Relaxed point defects in NaLi2LaBi2 (P-3m1)

Each is one defect in a periodic cell, named by the atoms that it adds and removes. Nearby atoms may have rearranged, and its site needn't be the most stable one. Unless it was free, the lattice is the bulk crystal's, which may come from another functional.

One interstitial H atom (Bi16HLa8Li16Na8, charge +1), relaxed in r2SCAN+rVV10:
49
Lattice="-4.7984 -8.3111 0 -9.5968 0 0 0 0 -15.4162" pbc="T T T"
Li -9.586 -5.544 -14.231
Li -4.789 -5.54 -14.2
Li -7.188 -1.386 -14.231
Li -2.389 -1.384 -14.229
Bi -11.984 -6.924 -13.484
Bi -7.183 -6.924 -13.492
Bi -9.584 -2.769 -13.488
Bi -4.784 -2.77 -13.485
La -4.797 -8.308 -11.6
La -11.982 -4.153 -11.626
La -7.196 -4.164 -11.604
La -4.801 -0.005 -11.572
H -4.889 -5.592 -11.418
Bi -9.603 -5.537 -9.687
Bi -7.216 -1.397 -9.686
Bi -2.399 -1.394 -9.686
Bi -4.813 -5.547 -9.487
Li -11.945 -6.961 -8.922
Li -7.258 -6.962 -8.899
Li -9.604 -2.775 -8.933
Li -4.802 -2.71 -8.92
Na -11.971 -4.144 -7.695
Na -7.224 -4.142 -7.694
Na -9.597 -0.032 -7.695
Na -4.802 -0.003 -7.706
Li -9.594 -5.537 -6.519
Li -7.2 -1.39 -6.512
Li -2.391 -1.39 -6.521
Li -4.807 -5.547 -6.055
Bi -11.991 -6.92 -5.804
Bi -7.195 -6.929 -5.804
Bi -9.588 -2.77 -5.78
Bi -4.787 -2.774 -5.806
La -11.976 -4.144 -3.855
La -7.233 -4.143 -3.852
La -9.607 -0.038 -3.859
La -4.814 -0.009 -3.874
Bi -9.599 -5.554 -1.96
Bi -4.804 -5.546 -1.987
Bi -7.196 -1.388 -1.962
Bi -2.41 -1.382 -1.959
Li -12.001 -6.929 -1.226
Li -7.197 -6.927 -1.222
Li -9.599 -2.773 -1.197
Li -4.801 -2.778 -1.225
Na -4.792 -8.29 -0.015
Na -7.175 -4.167 -0.014
Na -2.415 -4.171 -0.015
Na -4.795 -0.008 -0.01

One interstitial H atom (Bi16HLa8Li16Na8, charge -1), loosely relaxed in r2SCAN+rVV10:
49
Lattice="-4.7984 -8.3111 0 -9.5968 0 0 0 0 -15.4162" pbc="T T T"
Na -7.196 -4.162 -15.389
Na -2.419 -4.17 -15.399
Na -4.817 -0.011 -15.397
Li -2.445 -1.415 -14.187
Li -9.618 -5.552 -14.054
Li -4.812 -5.492 -14.132
Li -7.158 -1.426 -14.133
Bi -12.08 -6.98 -13.552
Bi -7.138 -6.96 -13.576
Bi -9.588 -2.703 -13.574
Bi -4.796 -2.773 -13.299
H -9.676 -5.572 -12.18
La -9.583 -8.008 -11.604
La -11.733 -4.296 -11.608
La -7.502 -4.328 -11.591
La -0.015 -0.016 -11.571
Li -4.805 -2.779 -9.931
Bi -4.833 -5.578 -9.703
Bi -7.242 -1.394 -9.709
Bi -2.402 -1.384 -9.671
Bi -9.622 -5.554 -9.293
Li -12.036 -6.949 -8.883
Li -7.199 -6.951 -8.798
Li -9.617 -2.761 -8.81
Na -7.042 -4.065 -7.767
Na -2.584 -4.088 -7.76
Na -4.831 -0.197 -7.76
Na -9.595 -0.003 -7.714
Li -2.387 -1.38 -6.481
Li -4.811 -5.567 -6.439
Li -9.595 -5.545 -6.431
Li -7.222 -1.387 -6.434
Bi -12.011 -6.937 -5.731
Bi -7.186 -6.941 -5.714
Bi -9.601 -2.759 -5.718
Bi -4.804 -2.777 -5.685
La -7.2 -4.165 -3.829
La -2.407 -4.157 -3.823
La -4.799 -0.007 -3.829
La -0.013 -0.007 -3.807
Bi -9.622 -5.555 -1.924
Bi -4.819 -5.537 -1.92
Bi -7.204 -1.405 -1.918
Bi -2.426 -1.402 -1.922
Li -12.013 -6.936 -1.212
Li -7.214 -6.936 -1.212
Li -9.612 -2.783 -1.209
Li -4.809 -2.778 -1.144
Na -0.006 -0.005 -0.005

One interstitial H atom (Bi16HLa8Li16Na8, atomic moments summing to 0.7 μB), loosely relaxed in r2SCAN+rVV10:
49
Lattice="-4.7984 -8.3111 0 -9.5968 0 0 0 0 -15.4162" pbc="T T T"
Na -4.791 -8.288 -15.41
Na -7.172 -4.167 -15.412
Na -2.424 -4.173 -15.413
Li -9.593 -5.506 -14.188
Li -7.225 -1.406 -14.178
Li -2.361 -1.407 -14.183
Li -4.803 -5.544 -13.991
Bi -7.243 -6.96 -13.546
Bi -11.936 -6.944 -13.547
Bi -4.776 -2.717 -13.544
Bi -9.587 -2.77 -13.388
H -4.936 -5.61 -12.008
La -4.806 -8.107 -11.568
La -7.028 -4.26 -11.564
La -2.54 -4.247 -11.586
La -4.812 -0.012 -11.565
Bi -9.606 -5.545 -9.693
Bi -7.2 -1.385 -9.685
Bi -2.405 -1.393 -9.698
Bi -4.82 -5.551 -9.357
Li -9.597 -2.772 -9.09
Li -7.238 -6.952 -8.887
Li -11.964 -6.943 -8.868
Li -4.796 -2.737 -8.878
Na -11.952 -4.132 -7.709
Na -7.245 -4.126 -7.705
Na -9.593 -0.058 -7.705
Na -4.799 -0.003 -7.709
Li -9.594 -5.547 -6.512
Li -7.189 -1.383 -6.501
Li -2.398 -1.386 -6.512
Li -4.79 -5.54 -6.375
Bi -7.194 -6.93 -5.759
Bi -9.587 -2.77 -5.773
Bi -11.982 -6.925 -5.741
Bi -4.787 -2.764 -5.743
La -9.603 -8.31 -3.839
La -7.217 -4.168 -3.846
La -11.97 -4.144 -3.829
La -9.604 -0.023 -3.843
Bi -4.802 -5.544 -1.955
Bi -9.595 -5.541 -1.944
Bi -7.203 -1.392 -1.95
Bi -2.398 -1.388 -1.943
Li -11.995 -6.929 -1.233
Li -7.2 -6.929 -1.22
Li -4.799 -2.773 -1.23
Li -9.596 -2.773 -1.129
Na -4.804 -0.008 -0.005

Mg in place of one Li atom (Bi16La8Li15MgNa8, charge +1), loosely relaxed in r2SCAN+rVV10:
48
Lattice="-4.7984 -8.3111 0 -9.5968 0 0 0 0 -15.4162" pbc="T T T"
Mg -4.777 -5.537 -14.268
Li -9.59 -5.532 -14.225
Li -7.208 -1.393 -14.243
Li -2.388 -1.386 -14.219
Bi -11.973 -6.944 -13.472
Bi -7.191 -6.922 -13.462
Bi -9.593 -2.77 -13.458
Bi -4.803 -2.75 -13.471
La -11.995 -4.16 -11.53
La -7.225 -4.144 -11.519
La -9.604 -0.024 -11.523
La -4.811 -0.003 -11.496
Bi -4.804 -5.544 -9.665
Bi -9.604 -5.547 -9.645
Bi -7.2 -1.385 -9.645
Bi -2.409 -1.387 -9.645
Li -12.007 -6.925 -8.883
Li -7.199 -6.925 -8.886
Li -9.602 -2.773 -8.883
Li -4.805 -2.779 -8.886
Na -9.595 -8.31 -7.695
Na -4.799 -8.307 -7.708
Na -7.194 -4.158 -7.708
Na -2.402 -4.157 -7.71
Li -9.59 -5.538 -6.496
Li -4.791 -5.539 -6.521
Li -7.191 -1.383 -6.499
Li -2.391 -1.383 -6.496
Bi -11.993 -6.919 -5.761
Bi -7.181 -6.919 -5.762
Bi -9.588 -2.767 -5.761
Bi -4.788 -2.775 -5.762
La -9.608 -8.304 -3.88
La -11.964 -4.149 -3.885
La -7.215 -4.144 -3.882
La -9.578 -0.021 -3.881
Bi -9.599 -5.549 -1.955
Bi -7.2 -1.385 -1.953
Bi -2.409 -1.382 -1.955
Bi -4.801 -5.541 -1.901
Li -9.597 -2.771 -1.322
Li -11.995 -6.928 -1.191
Li -7.198 -6.925 -1.205
Li -4.8 -2.767 -1.196
Na -11.883 -4.089 -0.051
Na -9.587 -8.308 -0.047
Na -7.3 -4.1 -0.047
Na -9.601 -0.121 -0.047

One interstitial O atom (Bi16La8Li16Na8O, charge -2), loosely relaxed in r2SCAN+rVV10:
49
Lattice="-4.7984 -8.3111 0 -9.5968 0 0 0 0 -15.4162" pbc="T T T"
Na -7.225 -4.172 -15.373
Na -2.42 -4.166 -15.37
Na -4.817 -0.012 -15.372
Li -4.823 -5.482 -14.131
Li -7.158 -1.436 -14.141
Li -2.481 -1.431 -14.113
Li -9.607 -5.549 -14.019
Bi -12.122 -7.004 -13.664
Bi -7.096 -6.994 -13.658
Bi -9.601 -2.65 -13.661
Bi -4.816 -2.781 -13.296
O -9.624 -5.554 -12.064
La -9.602 -7.838 -11.624
La -11.587 -4.402 -11.632
La -7.634 -4.409 -11.585
La -9.597 -0.01 -11.596
Li -4.788 -2.772 -10.211
Bi -4.823 -5.571 -9.727
Bi -7.231 -1.393 -9.741
Bi -2.379 -1.372 -9.675
Bi -9.619 -5.556 -9.008
Li -12.043 -6.956 -8.837
Li -7.174 -6.945 -8.776
Li -9.599 -2.745 -8.785
Na -7.002 -4.043 -7.801
Na -2.616 -4.045 -7.803
Na -4.813 -0.248 -7.804
Na -9.593 -0.004 -7.714
Li -4.806 -5.571 -6.461
Li -7.224 -1.382 -6.458
Li -2.38 -1.376 -6.458
Li -9.601 -5.547 -6.272
Bi -12.021 -6.943 -5.701
Bi -7.179 -6.946 -5.695
Bi -4.801 -2.775 -5.673
Bi -9.603 -2.749 -5.695
La -7.207 -4.161 -3.836
La -2.416 -4.158 -3.844
La -9.591 0 -3.805
La -4.812 -0.013 -3.839
Bi -9.627 -5.556 -1.976
Bi -4.826 -5.532 -1.915
Bi -7.203 -1.412 -1.914
Bi -2.444 -1.41 -1.928
Li -12.02 -6.938 -1.222
Li -7.223 -6.94 -1.231
Li -9.623 -2.784 -1.23
Li -4.821 -2.783 -1.075
Na -0.021 -0.014 -0.019

One interstitial O atom (Bi16La8Li16Na8O), loosely relaxed in r2SCAN+rVV10:
49
Lattice="-4.7984 -8.3111 0 -9.5968 0 0 0 0 -15.4162" pbc="T T T"
Na -4.775 -8.266 -15.408
Li -9.567 -5.506 -14.258
Li -7.155 -1.355 -14.284
Li -2.359 -1.333 -14.255
Li -4.769 -5.512 -14.247
Bi -11.953 -6.912 -13.509
Bi -7.185 -6.864 -13.482
Bi -9.543 -2.719 -13.515
Bi -4.745 -2.745 -13.539
La -11.844 -4.164 -11.724
La -7.17 -4.075 -11.612
La -4.773 -0.009 -11.581
La -4.831 -8.192 -11.479
O -5.626 -7.338 -9.656
Bi -9.507 -5.541 -9.696
Bi -4.612 -5.208 -9.609
Bi -2.565 -1.642 -9.61
Bi -7.211 -1.32 -9.641
Li -7.249 -7.06 -8.897
Li -11.904 -6.847 -8.897
Li -9.6 -2.764 -8.946
Li -4.985 -2.605 -8.582
Na -4.818 -8.264 -7.775
Na -9.603 -8.208 -7.66
Na -7.263 -4.177 -7.706
Na -11.893 -4.147 -7.651
Li -4.756 -5.452 -6.498
Li -2.397 -1.366 -6.528
Li -7.196 -1.343 -6.528
Li -9.572 -5.504 -6.421
Bi -11.974 -6.879 -5.756
Bi -7.16 -6.884 -5.79
Bi -9.574 -2.729 -5.762
Bi -4.793 -2.709 -5.701
La -14.378 -8.286 -3.867
La -9.571 -8.282 -3.842
La -7.183 -4.115 -3.85
La -2.393 -4.107 -3.843
Bi -9.59 -5.502 -1.951
Bi -4.792 -5.512 -1.965
Bi -7.19 -1.349 -1.968
Bi -2.388 -1.341 -1.959
Li -11.986 -6.897 -1.209
Li -7.181 -6.89 -1.172
Li -9.58 -2.723 -1.211
Li -4.792 -2.733 -1.201
Na -2.38 -4.118 -0.052
Na -9.57 -8.279 -0.008
Na -7.171 -4.128 -0.015

One interstitial O atom (Bi16La8Li16Na8O, charge -1, atomic moments summing to 0.7 μB), loosely relaxed in r2SCAN+rVV10:
49
Lattice="-4.7984 -8.3111 0 -9.5968 0 0 0 0 -15.4162" pbc="T T T"
Na -11.932 -4.139 -15.403
Na -7.265 -4.135 -15.406
Li -4.82 -5.358 -14.431
Li -7.232 -1.365 -14.199
Li -2.376 -1.357 -14.163
Li -9.549 -5.641 -14.123
O -9.709 -7.334 -13.529
Bi -6.886 -6.878 -13.502
Bi -12.338 -6.849 -13.475
Bi -9.591 -2.839 -13.465
Bi -4.806 -2.766 -13.507
La -9.624 -8.245 -11.665
La -7.153 -4.183 -11.551
La -2.458 -4.174 -11.566
La -9.6 -0.062 -11.483
Bi -4.809 -5.563 -9.587
Bi -9.614 -5.525 -9.639
Bi -7.213 -1.428 -9.618
Bi -2.419 -1.417 -9.621
Li -11.991 -6.947 -8.914
Li -7.214 -6.945 -8.913
Li -9.606 -2.783 -8.932
Li -4.805 -2.788 -8.895
Na -4.796 -0.02 -7.763
Na -11.989 -4.162 -7.715
Na -7.205 -4.163 -7.715
Na -9.599 -0.024 -7.712
Li -9.592 -5.551 -6.54
Li -4.79 -5.543 -6.525
Li -7.186 -1.39 -6.526
Li -2.4 -1.388 -6.529
Bi -11.981 -6.932 -5.754
Bi -7.193 -6.927 -5.753
Bi -9.591 -2.768 -5.747
Bi -4.788 -2.77 -5.742
La -4.799 -8.305 -3.853
La -7.208 -4.157 -3.852
La -11.986 -4.165 -3.849
La -4.787 -0.006 -3.849
Bi -4.811 -5.533 -2.002
Bi -7.209 -1.386 -1.951
Bi -9.609 -5.557 -1.939
Bi -2.404 -1.392 -1.949
Li -12.035 -6.921 -1.162
Li -7.176 -6.922 -1.161
Li -9.602 -2.776 -1.236
Li -4.807 -2.788 -1.168
Na -9.601 -0.049 -0.006
Na -4.78 -0.024 -0.024

One interstitial N atom (Bi16La8Li16NNa8, charge -3), loosely relaxed in r2SCAN+rVV10:
49
Lattice="-4.7984 -8.3111 0 -9.5968 0 0 0 0 -15.4162" pbc="T T T"
Na -7.222 -4.17 -15.367
Na -2.424 -4.148 -15.357
Na -4.803 -0.022 -15.36
Li -4.827 -5.486 -14.134
Li -7.163 -1.434 -14.149
Li -9.611 -5.549 -14.007
Li -2.489 -1.432 -14.027
Bi -12.127 -7.009 -13.681
Bi -7.084 -6.999 -13.673
Bi -9.597 -2.635 -13.678
Bi -4.816 -2.783 -13.347
N -9.629 -5.555 -11.948
La -4.817 -8.31 -11.612
La -9.613 -7.777 -11.601
La -11.558 -4.451 -11.611
La -7.683 -4.456 -11.566
Li -4.794 -2.774 -10.306
Bi -4.814 -5.583 -9.703
Bi -7.241 -1.381 -9.705
Bi -2.375 -1.374 -9.691
Bi -9.617 -5.555 -8.963
Li -12.025 -6.947 -8.826
Li -7.176 -6.94 -8.785
Li -9.594 -2.755 -8.788
Na -6.999 -4.045 -7.825
Na -2.611 -4.04 -7.827
Na -4.801 -0.247 -7.825
Na -9.593 -0.007 -7.772
Li -4.801 -5.579 -6.494
Li -7.227 -1.375 -6.494
Li -2.368 -1.37 -6.462
Li -9.599 -5.542 -6.206
Bi -12.028 -6.948 -5.682
Bi -7.163 -6.948 -5.673
Bi -4.798 -2.773 -5.7
Bi -9.596 -2.733 -5.674
La -7.203 -4.154 -3.839
La -2.412 -4.155 -3.834
La -4.802 -0.016 -3.825
La -0.007 -0.013 -3.822
Bi -9.626 -5.555 -1.989
Bi -2.449 -1.411 -1.954
Bi -4.828 -5.527 -1.94
Bi -7.201 -1.414 -1.94
Li -12.022 -6.939 -1.212
Li -7.225 -6.939 -1.228
Li -9.624 -2.784 -1.232
Li -4.823 -2.783 -1.054
Na -0.038 -0.021 -0.044

One interstitial N atom (Bi16La8Li16NNa8, charge -1), loosely relaxed in r2SCAN+rVV10:
49
Lattice="-4.7984 -8.3111 0 -9.5968 0 0 0 0 -15.4162" pbc="T T T"
Na -9.572 -8.295 -15.408
Na -7.265 -4.199 -15.41
Na -11.968 -4.147 -15.404
Li -4.874 -5.445 -14.253
Li -7.136 -1.511 -14.247
Li -2.423 -1.404 -14.018
Li -9.595 -5.537 -13.949
Bi -12.257 -7.091 -13.791
Bi -7.14 -6.908 -13.509
Bi -9.538 -2.735 -13.501
Bi -4.773 -2.768 -13.413
N -10.71 -6.164 -12.471
La -9.735 -8.015 -11.608
La -11.822 -4.409 -11.594
La -7.184 -4.144 -11.54
La -0.049 -0.04 -11.488
Bi -4.766 -5.553 -9.622
Bi -2.398 -1.382 -9.647
Bi -7.192 -1.346 -9.63
Bi -9.491 -5.48 -9.394
Li -4.761 -2.747 -9.063
Li -7.138 -6.934 -8.852
Li -9.573 -2.716 -8.86
Li -11.953 -6.902 -8.802
Na -14.376 -8.304 -7.701
Na -7.132 -4.119 -7.692
Na -2.383 -4.101 -7.715
Na -4.741 -0.016 -7.717
Li -9.55 -5.518 -6.466
Li -4.759 -5.539 -6.509
Li -7.172 -1.358 -6.515
Li -2.36 -1.366 -6.524
Bi -4.768 -2.757 -5.764
Bi -11.961 -6.911 -5.739
Bi -7.156 -6.924 -5.727
Bi -9.573 -2.739 -5.729
La -7.186 -4.147 -3.873
La -2.403 -4.129 -3.861
La -4.78 -0.012 -3.859
La -14.391 -8.309 -3.836
Bi -9.602 -5.543 -1.972
Bi -4.808 -5.524 -1.945
Bi -7.187 -1.4 -1.943
Bi -2.414 -1.395 -1.947
Li -11.982 -6.918 -1.306
Li -7.207 -6.916 -1.235
Li -9.591 -2.786 -1.23
Li -4.811 -2.779 -1.103
Na -0.133 -0.08 -0.051

One interstitial N atom (Bi16La8Li16NNa8, charge +1), loosely relaxed in r2SCAN+rVV10:
49
Lattice="-4.7984 -8.3111 0 -9.5968 0 0 0 0 -15.4162" pbc="T T T"
Na -4.785 -8.247 -15.413
Li -9.579 -5.483 -14.298
Li -7.139 -1.31 -14.296
Li -2.386 -1.297 -14.252
Li -4.762 -5.48 -14.215
Bi -9.547 -2.677 -13.6
Bi -11.945 -6.876 -13.502
Bi -7.188 -6.837 -13.516
Bi -4.745 -2.712 -13.546
La -11.792 -4.104 -11.741
La -7.23 -4.063 -11.715
La -9.583 -8.292 -11.58
La -4.803 -8.108 -11.48
Bi -4.686 -5.051 -9.774
Bi -9.523 -5.549 -9.704
Bi -7.077 -1.457 -9.632
Bi -2.477 -1.528 -9.616
N -5.007 -7.238 -9.452
Li -9.556 -2.78 -9.056
Li -6.92 -7.028 -9.015
Li -12.543 -7.085 -8.838
Li -4.801 -2.621 -8.454
Na -9.618 -8.098 -7.77
Na -11.845 -4.18 -7.717
Na -7.308 -4.176 -7.688
Na -0.137 -0.197 -7.556
Li -4.809 -5.511 -6.55
Li -7.174 -1.373 -6.529
Li -2.49 -1.402 -6.479
Li -9.604 -5.524 -6.328
Bi -12.032 -6.904 -5.779
Bi -7.201 -6.898 -5.75
Bi -9.603 -2.764 -5.705
Bi -4.82 -2.744 -5.665
La -9.589 -8.28 -3.849
La -4.807 -8.269 -3.83
La -7.195 -4.147 -3.823
La -2.418 -4.14 -3.822
Bi -9.615 -5.517 -1.954
Bi -4.801 -5.52 -1.934
Bi -7.202 -1.349 -1.947
Bi -2.408 -1.348 -1.948
Li -9.597 -2.729 -1.253
Li -11.996 -6.898 -1.197
Li -7.198 -6.892 -1.214
Li -4.799 -2.728 -1.195
Na -7.171 -4.117 -0.056
Na -2.393 -4.11 -0.058
Na -9.578 -8.261 -0.024

One interstitial N atom (Bi16La8Li16NNa8, charge -2, atomic moments summing to 0.3 μB), loosely relaxed in r2SCAN+rVV10:
49
Lattice="-4.7984 -8.3111 0 -9.5968 0 0 0 0 -15.4162" pbc="T T T"
Na -11.989 -4.181 -15.399
Na -5.139 -0.008 -15.384
N -12.296 -7.947 -14.911
Li -2.445 -1.36 -14.281
Li -4.703 -5.594 -14.179
Li -9.485 -5.493 -14.197
Li -7.27 -1.288 -14.065
Bi -7.13 -6.917 -13.523
Bi -9.579 -2.784 -13.526
Bi -4.797 -2.715 -13.476
Bi -11.838 -6.691 -13.161
La -14.342 -8.307 -11.635
La -7.187 -4.141 -11.565
La -9.489 -8.295 -11.515
La -2.395 -4.05 -11.526
Bi -9.573 -5.523 -9.62
Bi -4.802 -5.532 -9.639
Bi -7.185 -1.396 -9.64
Bi -2.364 -1.357 -9.599
Li -11.985 -6.92 -9.022
Li -7.169 -6.91 -8.894
Li -9.574 -2.766 -8.916
Li -4.775 -2.764 -8.904
Na -11.994 -4.179 -7.71
Na -7.183 -4.142 -7.711
Na -9.555 -0.001 -7.704
Na -4.82 -0.01 -7.71
Li -9.599 -5.559 -6.517
Li -4.805 -5.55 -6.523
Li -2.408 -1.406 -6.52
Li -7.204 -1.409 -6.413
Bi -7.188 -6.959 -5.811
Bi -11.994 -6.931 -5.795
Bi -9.62 -2.8 -5.793
Bi -4.788 -2.789 -5.792
La -12.017 -4.199 -3.874
La -7.249 -4.242 -3.904
La -4.822 -0.016 -3.874
La -0.024 -0.03 -3.891
Bi -7.222 -1.493 -2.185
Bi -4.858 -5.549 -1.979
Bi -9.666 -5.585 -1.894
Bi -2.438 -1.409 -1.936
Li -4.821 -2.78 -1.336
Li -12.162 -7.064 -1.157
Li -9.6 -2.816 -1.245
Li -7.268 -6.95 -1.14
Na -9.629 -0.089 -0.069
Na -7.145 -4.097 -0.01

One interstitial N atom (Bi16La8Li16NNa8, atomic moments summing to 0.7 μB), loosely relaxed in r2SCAN+rVV10:
49
Lattice="-4.7984 -8.3111 0 -9.5968 0 0 0 0 -15.4162" pbc="T T T"
Na -9.579 -8.268 -15.414
Na -4.787 -8.249 -15.397
Li -9.572 -5.495 -14.278
Li -7.152 -1.324 -14.288
Li -2.379 -1.314 -14.256
Li -4.764 -5.491 -14.205
Bi -9.547 -2.692 -13.582
Bi -11.941 -6.883 -13.5
Bi -7.178 -6.855 -13.497
Bi -4.75 -2.72 -13.536
La -11.805 -4.085 -11.718
La -7.229 -4.053 -11.703
La -9.568 -8.308 -11.583
La -4.805 -8.116 -11.45
Bi -4.694 -5.043 -9.754
Bi -9.528 -5.549 -9.695
Bi -2.483 -1.526 -9.609
Bi -7.094 -1.446 -9.647
N -5.013 -7.234 -9.444
Li -6.917 -7.026 -9.006
Li -9.567 -2.773 -9.034
Li -12.539 -7.076 -8.854
Li -4.82 -2.597 -8.486
Na -9.618 -8.099 -7.766
Na -11.859 -4.18 -7.74
Na -7.291 -4.173 -7.702
Na -0.13 -0.19 -7.562
Li -4.801 -5.5 -6.571
Li -7.169 -1.371 -6.531
Li -2.481 -1.4 -6.492
Li -9.599 -5.513 -6.369
Bi -12.026 -6.897 -5.795
Bi -7.194 -6.893 -5.762
Bi -9.595 -2.76 -5.721
Bi -4.813 -2.744 -5.673
La -9.593 -8.274 -3.871
La -4.799 -8.281 -3.853
La -2.409 -4.138 -3.853
La -7.2 -4.131 -3.85
Bi -9.613 -5.516 -1.957
Bi -7.202 -1.35 -1.957
Bi -2.411 -1.348 -1.96
Bi -4.804 -5.518 -1.939
Li -11.995 -6.901 -1.186
Li -7.201 -6.898 -1.19
Li -9.597 -2.726 -1.225
Li -4.801 -2.728 -1.184
Na -7.173 -4.127 -0.04
Na -2.393 -4.114 -0.048

One interstitial C atom (Bi16CLa8Li16Na8, charge +2), loosely relaxed in r2SCAN+rVV10:
49
Lattice="-4.7984 -8.3111 0 -9.5968 0 0 0 0 -15.4162" pbc="T T T"
Li -2.4 -1.39 -14.285
Li -4.761 -5.481 -14.234
Li -7.123 -1.39 -14.246
Li -9.519 -5.495 -13.921
Bi -4.795 -2.769 -13.563
Bi -7.068 -6.947 -13.522
Bi -9.544 -2.653 -13.531
Bi -11.933 -6.898 -13.374
C -10.305 -5.94 -11.892
La -7.197 -4.144 -11.684
La -2.4 -4.078 -11.575
La -4.73 -0.04 -11.593
La -0.044 -0.04 -11.499
Bi -4.853 -5.531 -9.682
Bi -7.217 -1.444 -9.678
Bi -9.736 -5.624 -9.635
Bi -2.399 -1.384 -9.592
Li -12.137 -7.009 -8.855
Li -7.214 -6.951 -8.89
Li -9.63 -2.774 -8.881
Li -4.836 -2.792 -8.837
Na -7.205 -4.166 -7.692
Na -2.425 -4.163 -7.668
Na -4.816 -0.02 -7.667
Na -0.037 -0.021 -7.664
Li -4.814 -5.541 -6.527
Li -7.203 -1.405 -6.534
Li -2.418 -1.398 -6.492
Li -9.616 -5.555 -6.119
Bi -12.003 -6.933 -5.787
Bi -7.212 -6.907 -5.789
Bi -9.587 -2.797 -5.792
Bi -4.8 -2.775 -5.786
La -2.42 -4.132 -3.857
La -4.787 -0.039 -3.862
La -0.019 -0.012 -3.916
La -7.167 -4.134 -3.833
Bi -9.586 -5.534 -2
Bi -2.384 -1.376 -1.971
Bi -4.772 -5.555 -1.947
Bi -7.196 -1.353 -1.943
Li -11.963 -6.905 -1.467
Li -7.185 -6.921 -1.277
Li -9.587 -2.761 -1.264
Li -4.783 -2.763 -1.154
Na -7.223 -4.175 -0.05
Na -0.009 -0.002 -0.075
Na -9.573 -8.232 -0.039
Na -11.917 -4.179 -0.04

One interstitial C atom (Bi16CLa8Li16Na8, charge +4), loosely relaxed in r2SCAN+rVV10:
49
Lattice="-4.7984 -8.3111 0 -9.5968 0 0 0 0 -15.4162" pbc="T T T"
Li -9.623 -5.434 -14.513
Li -4.773 -5.453 -14.408
Li -2.469 -1.405 -14.215
Li -7.115 -1.382 -14.126
C -9.647 -7.41 -13.474
Bi -7.437 -6.832 -13.476
Bi -9.574 -2.723 -13.532
Bi -11.841 -6.869 -13.412
Bi -4.782 -2.871 -13.385
La -11.924 -4.066 -11.488
La -7.279 -4.062 -11.504
La -0.101 -0.14 -11.457
La -4.84 -0.137 -11.33
Bi -4.785 -5.584 -9.825
Bi -9.606 -5.569 -9.548
Bi -7.255 -1.404 -9.529
Bi -2.356 -1.401 -9.516
Li -12.015 -6.919 -8.931
Li -7.176 -6.907 -8.875
Li -4.799 -2.822 -8.854
Li -9.592 -2.796 -8.762
Na -7.195 -4.189 -7.655
Na -9.615 -8.307 -7.621
Na -4.793 -8.297 -7.641
Na -12.015 -4.201 -7.644
Li -4.809 -5.559 -6.38
Li -9.598 -5.546 -6.433
Li -7.216 -1.402 -6.424
Li -2.396 -1.397 -6.429
Bi -11.994 -6.938 -5.765
Bi -7.19 -6.934 -5.773
Bi -4.798 -2.779 -5.784
Bi -9.59 -2.773 -5.724
La -14.391 -8.309 -3.871
La -9.585 -8.292 -3.897
La -7.198 -4.167 -3.875
La -2.416 -4.154 -3.913
Bi -9.607 -5.526 -2.019
Bi -7.198 -1.4 -1.969
Bi -2.396 -1.384 -1.965
Bi -4.813 -5.553 -1.877
Li -11.973 -6.909 -1.442
Li -7.208 -6.906 -1.395
Li -9.593 -2.79 -1.292
Li -4.778 -2.79 -1.304
Na -4.806 -0.075 -0.264
Na -7.193 -4.056 -0.054
Na -2.403 -4.078 -0.065
Na -9.576 -0.085 -0.103

One interstitial C atom (Bi16CLa8Li16Na8), loosely relaxed in r2SCAN+rVV10:
49
Lattice="-4.7984 -8.3111 0 -9.5968 0 0 0 0 -15.4162" pbc="T T T"
Na -14.286 -8.28 -15.394
Na -9.584 -8.305 -15.354
Na -11.951 -4.129 -15.376
Na -7.111 -4.08 -15.382
Li -9.567 -5.501 -14.251
Li -4.633 -5.451 -14.166
Li -2.351 -1.386 -14.236
Li -7.12 -1.345 -14.045
Bi -7.026 -6.839 -13.611
Bi -9.572 -2.761 -13.548
Bi -11.88 -6.906 -13.349
Bi -4.728 -2.691 -13.343
La -11.909 -4.101 -11.566
La -9.625 -0.079 -11.554
La -7.292 -4.155 -11.526
La -9.187 -8.069 -11.446
C -6.684 -6.658 -11.194
Bi -4.864 -5.57 -9.782
Bi -7.184 -1.374 -9.602
Bi -9.704 -5.465 -9.47
Bi -2.391 -1.507 -9.478
Li -12.004 -6.978 -9.052
Li -7.219 -6.928 -9.1
Li -4.852 -2.745 -9.086
Li -9.553 -2.742 -8.76
Na -9.576 -8.298 -7.688
Na -4.806 -8.249 -7.683
Na -7.149 -4.18 -7.673
Na -2.415 -4.156 -7.625
Li -7.182 -1.372 -6.573
Li -9.565 -5.505 -6.442
Li -2.353 -1.37 -6.447
Li -4.801 -5.538 -6.212
Bi -11.979 -6.897 -5.734
Bi -7.172 -6.909 -5.684
Bi -4.767 -2.763 -5.73
Bi -9.55 -2.742 -5.668
La -14.324 -8.292 -3.815
La -11.956 -4.14 -3.81
La -7.144 -4.103 -3.809
La -4.8 -0.001 -3.847
Bi -9.553 -5.535 -1.901
Bi -4.742 -5.505 -1.895
Bi -7.159 -1.359 -1.883
Bi -2.379 -1.342 -1.896
Li -7.136 -6.886 -1.444
Li -9.565 -2.751 -1.165
Li -11.941 -6.896 -1.135
Li -4.749 -2.736 -1.134
